Relaxed structures: P6/mmm MgB2(10-11) on Fm-3m CaO(100)

5 cells of MgB2(10-11) on 6 of CaO(100), with [2-1-1-3] along [001]; the film is strained by +3.6% and −1.2% in the plane and −1.1% along its normal. The learned potential PET-MAD placed the film on the substrate, for up to three pairs of terminations. DFT then relaxed up to 6 Å on each side of the interface, with the rest of the substrate held and the rest of the film rigid, and the same atoms of each slab alone.

The interface (60 B, 48 Ca, 30 Mg and 48 O atoms), relaxed in r2SCAN+rVV10:
186
Lattice="3.3892 3.3892 0 -10.1675 10.1675 0 0 0 43.2" pbc="T T F"
Ca -1.694 5.081 6.545
Ca 1.695 5.081 6.545
Ca -5.083 8.47 6.545
Ca -1.694 8.47 6.545
Ca -8.472 11.859 6.545
Ca -5.083 11.859 6.545
O -0.001 3.386 6.576
O -3.39 6.775 6.576
O -0.001 6.775 6.576
O -6.779 10.165 6.576
O -3.39 10.165 6.576
O -6.779 13.554 6.576
Ca 0.001 -0.001 8.911
O 1.694 1.694 8.921
Ca -3.388 3.388 8.911
Ca 0.001 3.388 8.911
O -1.695 5.084 8.921
O 1.694 5.084 8.921
Ca -6.778 6.777 8.911
Ca -3.389 6.777 8.911
O -5.085 8.473 8.921
O -1.695 8.473 8.921
Ca -6.778 10.166 8.911
O -5.085 11.862 8.921
O 0 0 11.303
Ca -1.695 1.695 11.303
Ca 1.695 1.695 11.303
O -3.389 3.389 11.303
O 0 3.389 11.303
Ca -5.084 5.084 11.303
Ca -1.695 5.084 11.303
O -6.778 6.778 11.303
O -3.389 6.778 11.303
Ca -8.473 8.473 11.303
Ca -5.084 8.473 11.303
O -6.778 10.167 11.303
Ca 0 0 13.699
O -1.695 1.695 13.699
O 1.695 1.695 13.699
Ca -3.389 3.389 13.699
Ca 0 3.389 13.699
O -5.084 5.084 13.699
O -1.695 5.084 13.699
Ca -6.778 6.778 13.699
Ca -3.389 6.778 13.699
O -8.473 8.473 13.699
O -5.084 8.473 13.699
Ca -6.778 10.167 13.699
O 0 0 16.096
Ca -1.695 1.695 16.096
Ca 1.695 1.695 16.096
O -3.389 3.389 16.096
O 0 3.389 16.096
Ca -5.084 5.084 16.096
Ca -1.695 5.084 16.096
O -6.778 6.778 16.096
O -3.389 6.778 16.096
Ca -8.473 8.473 16.096
Ca -5.084 8.473 16.096
O -6.778 10.167 16.096
Ca 0 0 18.492
O -1.695 1.695 18.492
O 1.695 1.695 18.492
Ca -3.389 3.389 18.492
Ca 0 3.389 18.492
O -5.084 5.084 18.492
O -1.695 5.084 18.492
Ca -6.778 6.778 18.492
Ca -3.389 6.778 18.492
O -8.473 8.473 18.492
O -5.084 8.473 18.492
Ca -6.778 10.167 18.492
O -3.399 6.785 20.819
O 0.01 6.759 20.844
Ca -1.69 8.467 20.82
Ca -1.712 1.732 20.909
Ca 1.69 1.698 20.86
O 0.056 3.358 20.91
Ca -1.706 5.088 20.872
O -6.801 6.832 20.869
Ca -5.069 8.479 20.867
O -6.844 10.187 20.946
Ca -5.09 11.825 20.939
O -10.149 10.152 20.964
O -1.707 8.475 23.021
O -1.729 5.085 23.149
O -5.023 8.521 23.14
O -1.634 1.716 23.208
Ca -3.408 6.786 23.171
Ca -0.026 0.027 23.285
Ca -0.05 3.498 23.331
Ca -6.653 6.737 23.296
Ca -0.082 6.824 23.312
Ca -6.753 10.027 23.362
O -5.227 11.801 23.465
O -8.437 11.887 23.655
B 1.64 1.638 25.155
Mg -5.39 11.586 25.697
B 0.57 4.465 25.969
B -5.309 6.609 25.957
B -0.57 7.279 26.02
B -6.723 9.342 25.955
B 0.85 2.89 26.089
Mg -4.215 8.8 26.126
B -7.923 10.443 26.056
Mg -1.604 3.479 26.224
Mg -2.827 6.136 26.216
Mg -0.316 0.736 26.25
B -0.375 5.705 26.409
B -6.437 7.756 26.354
B -1.699 8.421 26.37
B -0.01 2.501 27.827
B -8.851 9.912 27.757
B -1.363 5.197 27.934
B -2.727 7.907 27.916
B -4.087 10.623 27.856
Mg -7.694 12.154 28.166
Mg -3.616 4.086 28.326
Mg 1.123 4.768 28.314
Mg -4.973 6.795 28.287
Mg -6.296 9.521 28.258
B 0.213 0.9 28.491
B -3.838 9.061 28.542
B -5.212 11.758 28.476
B -1.113 3.625 28.574
B -2.473 6.347 28.583
B 2.621 3.792 29.939
B -6.201 11.264 29.93
B -2.107 3.131 29.97
B -3.478 5.845 29.982
B -4.838 8.553 29.967
Mg 0.348 2.659 30.309
Mg -1.014 5.377 30.341
Mg -7.127 7.417 30.31
Mg -2.377 8.097 30.333
Mg -8.477 10.114 30.29
B -3.299 4.239 30.669
B 1.446 4.917 30.669
B -4.655 6.95 30.669
B -6.01 9.662 30.669
B -7.366 12.373 30.669
B 0.458 4.422 32.065
B -5.642 6.455 32.065
B -0.898 7.133 32.065
B -6.998 9.167 32.065
B -8.354 11.878 32.065
Mg -0.463 0.575 32.388
Mg -1.819 3.286 32.388
Mg -3.175 5.998 32.388
Mg -4.53 8.709 32.388
Mg -5.886 11.42 32.388
B 0.629 2.814 32.751
B -0.726 5.526 32.751
B -6.827 7.559 32.751
B -2.082 8.237 32.751
B -8.182 10.27 32.751
B -0.36 2.319 34.162
B -1.715 5.03 34.162
B -3.071 7.742 34.162
B -9.172 9.775 34.162
B -4.427 10.453 34.162
Mg 0.761 4.576 34.409
Mg -5.339 6.61 34.409
Mg -0.594 7.288 34.409
Mg -6.695 9.321 34.409
Mg -8.05 12.033 34.409
B -0.115 0.747 34.837
B -1.47 3.458 34.837
B -2.826 6.17 34.837
B -4.182 8.881 34.837
B -5.537 11.592 34.837
B -2.484 2.956 36.384
B 2.261 3.633 36.384
B -3.839 5.667 36.384
B -5.195 8.378 36.384
B -6.551 11.09 36.384
Mg -0.003 2.503 36.598
Mg -1.359 5.214 36.598
Mg -2.715 7.926 36.598
Mg -8.815 9.959 36.598
Mg -4.07 10.637 36.598
B -3.568 4.108 36.736
B 1.176 4.786 36.736
B -4.924 6.82 36.736
B -6.28 9.531 36.736
B -7.635 12.242 36.736

The strained slab of P6/mmm MgB2(10-11) alone (60 B and 30 Mg atoms), relaxed in r2SCAN+rVV10:
90
Lattice="3.3892 3.3892 0 -10.1675 10.1675 0 0 0 24" pbc="T T F"
B 0.652 4.527 6.561
B -5.449 6.56 6.561
B -0.704 7.238 6.561
B -6.804 9.271 6.561
B -8.16 11.982 6.562
Mg -0.195 0.715 6.74
Mg -1.55 3.426 6.74
Mg -2.906 6.137 6.74
Mg -4.262 8.848 6.74
Mg -5.617 11.56 6.74
B 0.942 2.977 6.903
B -0.413 5.689 6.903
B -6.514 7.722 6.903
B -1.769 8.4 6.903
B -7.87 10.433 6.903
B -0.056 2.476 8.516
B -1.411 5.187 8.516
B -2.767 7.898 8.516
B -8.868 9.932 8.516
B -4.123 10.61 8.516
Mg -3.633 4.08 8.912
Mg 1.112 4.758 8.912
Mg -4.988 6.791 8.912
Mg -6.344 9.502 8.912
Mg -7.7 12.214 8.912
B 0.201 0.914 9.164
B -1.154 3.625 9.164
B -2.51 6.336 9.164
B -3.866 9.047 9.164
B -5.221 11.759 9.164
B -2.153 3.126 10.604
B 2.592 3.803 10.604
B -3.509 5.837 10.604
B -4.864 8.548 10.604
B -6.22 11.26 10.604
Mg 0.312 2.664 10.957
Mg -1.044 5.375 10.957
Mg -7.144 7.409 10.957
Mg -2.399 8.087 10.957
Mg -8.5 10.12 10.957
B -3.326 4.235 11.303
B 1.419 4.913 11.303
B -4.682 6.947 11.303
B -6.038 9.658 11.303
B -7.393 12.369 11.303
B 0.431 4.418 12.699
B -5.67 6.451 12.699
B -0.925 7.129 12.699
B -7.025 9.163 12.699
B -8.381 11.874 12.699
Mg -0.491 0.571 13.022
Mg -1.846 3.283 13.022
Mg -3.202 5.994 13.022
Mg -4.558 8.705 13.022
Mg -5.913 11.416 13.022
B 0.602 2.81 13.385
B -0.753 5.522 13.385
B -6.854 7.555 13.385
B -2.109 8.233 13.385
B -8.21 10.267 13.385
B -0.387 2.315 14.796
B -1.743 5.027 14.796
B -3.098 7.738 14.796
B -9.199 9.771 14.796
B -4.454 10.449 14.796
Mg 0.734 4.572 15.043
Mg -5.366 6.606 15.043
Mg -0.622 7.284 15.043
Mg -6.722 9.317 15.043
Mg -8.078 12.029 15.043
B -0.142 0.743 15.471
B -1.498 3.454 15.471
B -2.853 6.166 15.471
B -4.209 8.877 15.471
B -5.565 11.588 15.471
B -2.511 2.952 17.018
B 2.234 3.629 17.018
B -3.867 5.663 17.018
B -5.222 8.374 17.018
B -6.578 11.086 17.018
Mg -0.031 2.499 17.232
Mg -1.386 5.21 17.232
Mg -2.742 7.922 17.232
Mg -8.842 9.955 17.232
Mg -4.098 10.633 17.232
B -3.596 4.104 17.369
B 1.149 4.782 17.369
B -4.951 6.816 17.369
B -6.307 9.527 17.369
B -7.663 12.238 17.369
